Relaxed surfaces of BaCu2O2 (I41/amd)

Miller indices refer to the conventional cell with roughly a = 5.7 Å, c = 10.1 Å. A slab's termination, or an adsorbate's site, needn't be the most stable one. Unless it was free, the lattice is the bulk crystal's, which may come from another functional.

A (321) slab (14 Ba, 28 Cu and 28 O atoms), relaxed in r2SCAN with the first 27 atoms held:
70
Lattice="6.4482 0 0 0.1696 16.2717 0 0 0 26.6094" pbc="T T F"
O 0.923 4.252 11.608
Ba 1.103 12.463 11.628
Cu 5.176 1.022 11.824
Cu 2.036 9.158 11.824
Cu 5.26 9.158 11.824
Ba 2.97 5.853 12.02
O 3.15 14.063 12.039
O 5.016 7.454 12.431
Cu 5.854 4.075 12.608
O 0.244 0.695 12.785
Ba 2.291 2.296 13.197
O 2.28 10.357 13.178
Cu 0.085 7.127 13.393
Cu 0.17 15.263 13.393
Cu 3.394 15.263 13.393
O 4.337 3.897 13.609
Ba 4.327 11.958 13.589
O 6.374 13.559 14.001
Cu 0.764 10.18 14.178
O 1.602 6.8 14.355
O 3.468 0.191 14.747
Ba 3.648 8.401 14.767
Cu 1.357 5.097 14.963
Cu 4.582 5.097 14.963
Cu 1.442 13.232 14.963
Ba 5.515 1.792 15.159
O 5.695 10.002 15.178
Ba 4.412 1.172 8.157
Cu 1.453 2.778 8.192
O 3.539 15.008 8.29
Cu 3.051 4.29 8.677
Cu 2.985 13.302 8.727
Ba 0.468 9.998 8.913
O 0.22 1.668 9.043
O 5.206 8.303 8.982
Cu 5.069 14.543 9.143
O 2.393 11.715 9.366
Cu 3.569 8.375 9.691
Ba 6.357 6.267 9.779
O 4.237 4.933 9.958
Cu 3.911 11.137 10.201
O 1.857 8.109 10.339
Ba 1.837 16.002 10.28
Cu 0.388 2.953 10.387
O 6.367 14.345 10.377
Cu 4.231 3.196 10.536
O 3.696 1.451 10.837
O 5.459 10.868 11.169
Cu 4.877 14.504 11.498
Cu 1.916 16.037 15.3
O 1.17 3.391 15.64
O 2.906 12.835 15.956
Cu 2.31 11.079 16.2
O 4.828 6.158 16.441
O 0.413 16.174 16.409
Cu 6.102 11.238 16.501
Ba 4.934 14.526 16.53
Cu 2.72 3.09 16.6
Ba 0.484 7.876 16.819
O 2.587 9.436 17.015
Cu 3.137 5.859 17.129
O 4.237 2.513 17.442
Cu 4.216 10.224 17.353
O 6.257 12.521 17.724
Cu 1.695 15.988 17.658
Ba 6.187 4.233 17.866
O 1.498 5.904 17.852
Cu 3.623 0.932 18.083
Ba 2.041 13.078 18.479
O 3.211 15.499 18.52

A (314) slab (28 Ba, 56 Cu and 56 O atoms), relaxed in r2SCAN with the first 56 atoms held:
140
Lattice="12.8964 0 0 -1.3575 17.3881 0 0 0 26.081" pbc="T T F"
O 0.838 11.554 11.133
O 7.286 11.554 11.133
Ba -1.018 15.873 11.205
Ba 5.43 15.873 11.205
O 4.931 2.804 11.276
O 11.38 2.804 11.276
Cu 0 3.776 11.572
Cu 6.448 3.776 11.572
Cu -0.679 12.47 11.572
Cu 5.769 12.47 11.572
O 1.517 4.748 11.867
O 7.965 4.748 11.867
Ba -0.339 9.067 11.939
Ba 6.109 9.067 11.939
O 4.253 13.386 12.011
O 10.701 13.386 12.011
Cu 1.951 1.317 12.306
Cu 5.176 1.317 12.306
Cu 8.4 1.317 12.306
Cu 11.624 1.317 12.306
O 4.741 6.635 12.602
O 11.189 6.635 12.602
Ba 2.885 10.955 12.673
Ba 9.333 10.955 12.673
O 1.029 15.274 12.745
O 7.477 15.274 12.745
Cu 3.224 7.551 13.041
Cu 9.672 7.551 13.041
Cu 2.545 16.245 13.041
Cu 8.994 16.245 13.041
O 4.062 17.217 13.336
O 10.51 17.217 13.336
Ba 3.563 4.148 13.408
Ba 10.012 4.148 13.408
O 1.707 8.467 13.479
O 8.156 8.467 13.479
Cu 1.273 13.786 13.775
Cu 4.497 13.786 13.775
Cu 7.721 13.786 13.775
Cu 10.945 13.786 13.775
O 2.196 1.717 14.07
O 8.644 1.717 14.07
Ba 0.339 6.036 14.142
Ba 6.788 6.036 14.142
O 4.931 10.355 14.214
O 11.38 10.355 14.214
Cu 0.679 2.633 14.509
Cu 7.127 2.633 14.509
Cu 0 11.327 14.509
Cu 6.448 11.327 14.509
O 1.517 12.299 14.805
O 7.965 12.299 14.805
O 5.61 3.549 14.948
O 12.058 3.549 14.948
Ba -0.339 16.618 14.876
Ba 6.109 16.618 14.876
O 0.8 3.419 8.34
O 7.248 3.419 8.34
Ba 5.683 7.795 8.251
Ba 12.131 7.795 8.251
O 3.982 12.525 8.505
O 10.43 12.525 8.505
Cu -0.998 13.571 8.601
Cu 5.45 13.571 8.601
Cu 1.648 15.939 8.716
Cu 8.096 15.939 8.716
Cu 6.019 4.615 8.772
Cu 12.467 4.615 8.772
Ba 6.228 1.31 9.006
Ba 12.676 1.31 9.006
O 0.18 14.882 8.981
O 6.628 14.882 8.981
O 4.599 5.727 9.08
O 11.047 5.727 9.08
Cu 4.18 10.87 9.124
Cu 10.628 10.87 9.124
Cu -0.048 11.542 9.481
Cu 6.4 11.542 9.481
O 3.26 16.535 9.489
O 9.708 16.535 9.489
Ba 2.848 3.675 9.669
Ba 9.296 3.675 9.669
O 4.349 9.234 9.894
O 10.797 9.234 9.894
O 0.999 7.849 9.983
O 7.448 7.849 9.983
Cu 2.68 8.523 9.971
Cu 9.128 8.523 9.971
Ba 2.354 13.665 10.208
Ba 8.802 13.665 10.208
Cu 3.356 0.202 10.35
Cu 9.804 0.202 10.35
O 1.727 1.044 10.536
O 8.175 1.044 10.536
Cu 4.717 6.137 10.855
Cu 11.166 6.137 10.855
Cu 1.248 6.266 10.868
Cu 7.696 6.266 10.868
Cu 1.713 8.935 15.235
Cu 5.215 8.85 15.223
Cu 8.161 8.935 15.235
Cu 11.664 8.85 15.223
O 4.627 14.247 15.555
O 11.075 14.247 15.555
Cu 3.737 6.674 16.088
Cu 10.185 6.674 16.088
O 5.444 7.271 16.107
O 11.893 7.271 16.107
Cu 3.125 15.112 16.112
Cu 9.573 15.112 16.112
Ba 4.381 1.247 16.175
Ba 10.829 1.247 16.175
O 2.047 6.01 16.164
O 8.495 6.01 16.164
Ba 3.521 11.36 16.425
Ba 9.969 11.36 16.425
Cu 0.177 3.765 16.516
Cu 6.625 3.765 16.516
O 1.676 16.018 16.724
O 8.124 16.018 16.724
Cu 2.43 4.411 16.935
Cu 8.879 4.411 16.935
O 1.809 9.345 17.017
O 8.257 9.345 17.017
Ba 0.198 13.65 16.95
Ba 6.646 13.65 16.95
Cu 0.364 10.427 17.302
Cu 6.812 10.427 17.302
O 0.212 0.582 17.357
O 6.66 0.582 17.357
Cu 1.398 1.962 17.524
Cu 7.846 1.962 17.524
O 2.964 2.859 17.586
O 9.412 2.859 17.586
Cu 0.379 16.966 17.6
Cu 6.827 16.966 17.6
O -0.883 11.612 17.719
O 5.565 11.612 17.719
Ba 0.701 7.28 17.88
Ba 7.149 7.28 17.88

A (211) slab (20 Ba, 40 Cu and 40 O atoms), relaxed in r2SCAN with the first 34 atoms held:
100
Lattice="10.3553 0 0 1.4794 12.8113 0 0 0 28.213" pbc="T T F"
Ba 6.921 5.948 11.934
Ba 7.661 12.354 11.934
O 1.433 2.643 11.965
O 2.173 9.048 11.965
O 8.196 3.741 12.585
O 8.935 10.146 12.585
Cu 0.792 1.19 12.865
Cu 1.532 7.595 12.865
O 4.484 5.044 13.145
O 5.224 11.45 13.145
Ba 5.759 2.837 13.796
O 0.892 6.142 13.766
Ba 6.499 9.242 13.796
O 1.631 12.548 13.766
Cu 3.593 0.183 14.106
Cu 8.77 0.183 14.106
Cu 9.14 3.386 14.106
Cu 4.332 6.589 14.106
Cu 9.51 6.589 14.106
Cu 9.88 9.791 14.106
O 7.033 0.629 14.447
Ba 2.166 3.935 14.417
O 7.773 7.035 14.447
Ba 2.906 10.341 14.417
O 3.441 1.727 15.068
O 4.18 8.133 15.068
Cu 7.132 5.582 15.348
Cu 7.872 11.988 15.348
O 10.085 3.031 15.628
O 10.824 9.437 15.628
O 6.492 4.129 16.248
O 7.232 10.535 16.248
Ba 1.004 0.824 16.279
Ba 1.744 7.229 16.279
O 3.009 2.543 8.444
Ba 4.764 6.912 8.742
O 3.342 8.894 8.669
Ba 4.552 0.704 8.774
O 10.222 10.495 8.915
O 9.305 3.45 8.972
Cu 8.411 10.514 9.138
Ba 0.938 1.589 9.166
Cu 7.687 4.241 9.157
Cu 9.931 12.322 9.161
Cu 2.937 4.139 9.272
Ba 1.098 8.183 9.264
Cu 3.622 10.546 9.301
O 6.77 11.166 9.538
Cu 8.39 1.984 9.615
O 6.101 4.948 9.634
O 3.665 12.278 9.922
O 2.613 5.798 10.02
Cu 8.034 8.281 9.958
Cu 6.114 9.64 10.232
Cu 5.44 3.403 10.366
O 9.246 7.062 10.702
O 8.311 0.55 10.76
Ba 10.49 4.786 11.113
O 5.625 8.121 11.121
O 4.955 1.824 11.2
Ba 11.441 11.249 11.417
Cu 3.892 8.602 11.517
Cu 4.405 11.873 11.55
Cu 3.19 2.22 11.587
Cu 3.535 5.445 11.596
Cu 9.338 8.46 11.938
Cu 8.555 1.998 12.015
Cu 9.726 4.774 16.198
Cu 10.422 11.123 16.275
Cu 4.39 1.327 16.617
Cu 4.735 4.552 16.626
Cu 4.999 7.709 16.663
Cu 5.512 10.981 16.696
Ba 8.319 8.334 16.796
O 2.97 4.948 17.013
Ba 7.79 1.986 17.1
O 3.779 11.462 17.092
O 9.969 6.222 17.453
O 10.513 12.521 17.511
Cu 2.485 3.368 17.847
Cu 3.29 9.943 17.981
O 5.312 0.974 18.193
O 5.739 7.305 18.291
Cu 1.37 11.302 18.255
O 1.824 1.824 18.579
Cu 9.891 4.787 18.598
O 2.635 8.417 18.675
Cu 4.988 2.633 18.941
Cu 5.783 9.037 18.912
Ba 8.307 11.4 18.949
Ba 6.987 5.183 19.047
Cu 10.593 2.53 19.056
Cu 9.828 7.261 19.052
Cu 11.349 9.069 19.075
O 8.975 3.321 19.241
O 9.537 9.088 19.298
Ba 3.373 6.068 19.439
O 6.062 10.688 19.544
Ba 4.641 12.671 19.471
O 4.916 4.229 19.769

A (321) slab (28 Ba, 56 Cu and 56 O atoms), relaxed in r2SCAN with the first 54 atoms held:
140
Lattice="6.4482 0 0 0.3392 32.5433 0 0 0 26.7864" pbc="T T F"
O 0.923 4.252 11.608
Ba 1.103 12.463 11.628
O 1.092 20.524 11.608
Ba 1.272 28.734 11.628
Cu 5.176 1.022 11.824
Cu 2.036 9.158 11.824
Cu 5.26 9.158 11.824
Cu 5.345 17.294 11.824
Cu 2.206 25.429 11.824
Cu 5.43 25.429 11.824
Ba 2.97 5.853 12.02
O 3.15 14.063 12.039
Ba 3.139 22.125 12.02
O 3.319 30.335 12.039
O 5.016 7.454 12.431
O 5.186 23.726 12.431
Cu 5.854 4.075 12.608
Cu 6.024 20.346 12.608
O 0.244 0.695 12.785
O 0.414 16.967 12.785
Ba 2.291 2.296 13.197
O 2.28 10.357 13.178
Ba 2.46 18.568 13.197
O 2.45 26.629 13.178
Cu 0.085 7.127 13.393
Cu 0.17 15.263 13.393
Cu 3.394 15.263 13.393
Cu 0.254 23.399 13.393
Cu 0.339 31.535 13.393
Cu 3.563 31.535 13.393
O 4.337 3.897 13.609
Ba 4.327 11.958 13.589
O 4.507 20.169 13.609
Ba 4.497 28.23 13.589
O 6.374 13.559 14.001
O 6.543 29.831 14.001
Cu 0.764 10.18 14.178
Cu 0.933 26.451 14.178
O 1.602 6.8 14.355
O 1.771 23.072 14.355
O 3.468 0.191 14.747
O 3.638 16.463 14.747
Ba 3.648 8.401 14.767
Ba 3.818 24.673 14.767
Cu 1.357 5.097 14.963
Cu 4.582 5.097 14.963
Cu 1.442 13.232 14.963
Cu 1.527 21.368 14.963
Cu 4.751 21.368 14.963
Cu 1.612 29.504 14.963
Ba 5.515 1.792 15.159
O 5.695 10.002 15.178
Ba 5.684 18.063 15.159
O 5.865 26.274 15.178
Ba 4.412 1.167 8.163
Cu 1.455 2.778 8.193
O 3.585 15.031 8.268
Ba 4.75 17.452 8.301
O 3.701 31.274 8.29
Cu 3.056 4.289 8.67
Cu 3.011 13.325 8.71
Cu 3.14 29.569 8.721
Ba 0.481 10.001 8.923
O 5.281 24.616 8.939
Ba 0.588 26.29 8.91
O 0.221 1.668 9.043
O 5.213 8.311 8.979
Cu 5.102 14.544 9.129
O 0.532 18.006 9.062
Cu 5.229 30.807 9.144
O 2.404 11.745 9.355
Cu 2.57 20.303 9.43
O 2.539 27.983 9.356
Cu 3.575 8.377 9.688
Cu 3.643 24.666 9.662
Ba 6.355 6.27 9.782
O 4.198 21.091 9.771
O 4.236 4.934 9.956
Ba 6.304 22.647 9.966
Cu 3.918 11.159 10.195
Cu 4.06 27.413 10.193
O 1.862 8.11 10.338
Ba 1.857 16.002 10.257
Cu 0.686 19.288 10.285
O 1.952 24.366 10.347
Ba 2.003 32.272 10.279
Cu 0.388 2.953 10.387
O 6.38 14.352 10.381
O 6.532 30.616 10.375
Cu 4.23 3.197 10.535
Cu 4.475 19.448 10.583
O 3.696 1.451 10.837
O 3.883 17.691 10.829
O 5.618 27.134 11.148
O 5.459 10.869 11.168
Cu 4.873 14.484 11.485
Cu 5.046 30.783 11.502
Cu 1.915 16.042 15.301
Cu 2.08 32.286 15.284
O 1.17 3.392 15.639
O 1.328 19.657 15.619
O 3.092 29.075 15.949
O 2.905 12.835 15.958
Cu 2.312 11.078 16.203
Cu 2.557 27.329 16.251
O 4.835 6.159 16.439
O 0.407 16.174 16.405
O 4.925 22.416 16.449
Cu 6.399 27.573 16.4
O 0.595 32.453 16.411
Cu 6.102 11.238 16.501
Ba 4.93 14.524 16.53
Ba 5.123 30.797 16.507
Cu 2.727 3.113 16.593
Cu 2.87 19.367 16.592
Ba 0.484 7.879 16.82
O 2.552 25.592 16.831
O 2.589 9.435 17.016
Ba 0.432 24.256 17.004
Cu 3.144 5.86 17.125
Cu 3.212 22.149 17.098
O 4.249 2.543 17.431
Cu 4.218 10.223 17.356
O 4.384 18.781 17.431
Cu 1.898 32.263 17.642
O 6.255 12.52 17.724
Cu 1.685 15.982 17.658
O 6.566 28.858 17.743
O 1.507 5.91 17.848
O 1.575 22.215 17.808
Ba 6.2 4.236 17.876
Ba 6.306 20.525 17.864
Cu 3.648 0.957 18.066
Cu 3.777 17.201 18.077
Cu 3.731 26.237 18.117
Ba 2.038 13.074 18.486
O 3.202 15.495 18.519
O 3.425 31.795 18.497
Cu 5.332 27.748 18.594
Ba 2.376 29.359 18.624

A (310) slab (12 Ba, 24 Cu and 24 O atoms), relaxed in r2SCAN with the first 22 atoms held:
60
Lattice="10.0332 0 0 -5.0166 9.059 0 0 0 26.6708" pbc="T T F"
Cu 2.508 2.718 11.524
Cu 5.017 7.247 11.524
O -1.377 5.888 11.977
Ba 1.254 5.888 11.977
O 3.885 5.888 11.977
Cu 7.525 0 12.429
Cu 5.017 4.529 12.429
Ba -1.254 3.171 12.882
O 1.377 3.171 12.882
O 6.148 3.171 12.882
Cu 5.017 1.812 13.335
Cu -2.508 6.341 13.335
Ba 1.254 0.453 13.788
O 3.885 0.453 13.788
O 8.657 0.453 13.788
Cu 2.508 3.624 14.241
Cu 0 8.153 14.241
O -3.64 6.794 14.694
O 1.132 6.794 14.694
Ba 3.762 6.794 14.694
Cu 7.525 0.906 15.147
Cu 0 5.435 15.147
Ba -3.668 7.369 8.406
O 3.891 7.406 8.633
O -1.061 7.594 8.599
Cu 0.732 8.067 8.689
Cu -0.286 5.967 8.991
Ba 3.533 4.973 9.181
O 6.158 4.977 9.42
Cu 1.746 1.902 9.482
O 0.955 4.722 9.464
Cu -0.155 3.343 9.738
Cu 2.768 8.18 9.763
O 3.513 2.189 10.042
Ba 6.228 2.405 10.073
O 8.72 2.101 10.358
Cu -0.105 0.75 10.503
Cu -2.626 5.417 10.687
O -3.865 8.547 10.927
O 1.464 8.695 10.967
Ba -1.244 8.64 11.083
O 3.627 4.08 15.633
O -1.016 3.985 15.703
Cu -2.119 7.359 15.666
Ba 6.379 4.249 15.788
Cu 0.167 2.628 16.092
O 1.291 1.227 16.372
Ba 3.855 1.458 16.504
O 6.596 1.487 16.665
Cu 2.308 4.515 16.846
Cu -4.836 9.024 17.053
Cu 8.359 1.351 17.243
O -1.143 8.072 17.163
O 4.041 7.67 17.389
Ba 1.385 7.573 17.515
Cu 5.345 6.53 17.941
Cu -2.236 6.872 17.958
O 1.154 5.16 18.072
O 6.758 5.401 18.279
Ba -0.929 4.194 18.521
